Relaxed structures from a DFT study of the gas-phase oxidative addition RhCl(PF3)2 + H2O → RhH(OH)Cl(PF3)2

They can include metastable forms and fragments. Learned potentials proposed many of the starting structures.

A free molecule (1 Cl, 6 F, 2 H, 1 O, 2 P and 1 Rh atoms, singlet), relaxed in ωB97X-D3(BJ):
13
pbc="F F F"
Rh 0.028 0.571 -0.361
Cl -0.621 1.356 -2.436
F -2.22 -1.36 -1.621
P -0.765 -1.316 -1.109
F -0.026 -1.947 -2.31
F -0.803 -2.549 -0.159
F 0.489 1.028 2.75
P 0.788 0.034 1.612
F 0.324 -1.285 2.285
F 2.318 -0.112 1.759
H -1.343 0.56 0.266
O 1.006 2.206 0.027
H 0.825 2.814 -0.703

The reactants' complex (1 Cl, 6 F, 2 H, 1 O, 2 P and 1 Rh atoms, singlet), relaxed in ωB97X-D3(BJ):
13
pbc="F F F"
Rh 0.33 -0.168 0.435
Cl 1.532 0.225 2.383
F 0.262 2.969 0.682
P -0.62 1.695 0.695
F -1.387 1.936 2.02
F -1.724 2.164 -0.304
F -0.286 -1.866 -2.148
P -0.716 -0.578 -1.371
F -0.665 0.434 -2.557
F -2.257 -0.813 -1.364
O 1.459 -2.025 0.482
H 2.092 -2.154 -0.237
H 1.98 -1.82 1.284
